Relaxed crystal structures

CsBaNbS4 (P21/m), relaxed in r2SCAN:
{"group": "P2_1/m", "cell": {"a": 7.328, "b": 7.084, "c": 9.608, "beta": 107.41}, "sites": [["Cs", "2e", 0.2138, 0.25, 0.4325], ["Ba", "2e", 0.2656, 0.25, 0.9501], ["Nb", "2e", 0.7062, 0.25, 0.8141], ["S", "2e", 0.8843, 0.25, 0.053], ["S", "2e", 0.9009, 0.25, 0.6686], ["S", "4f", 0.4932, 0.0036, 0.227]]}

BaNbS3 (Pm-3m), relaxed in r2SCAN:
{"group": "Pm-3m", "cell": {"a": 4.879}, "sites": [["Ba", "1a", 0, 0, 0], ["Nb", "1b", 0.5, 0.5, 0.5], ["S", "3c", 0, 0.5, 0.5]]}
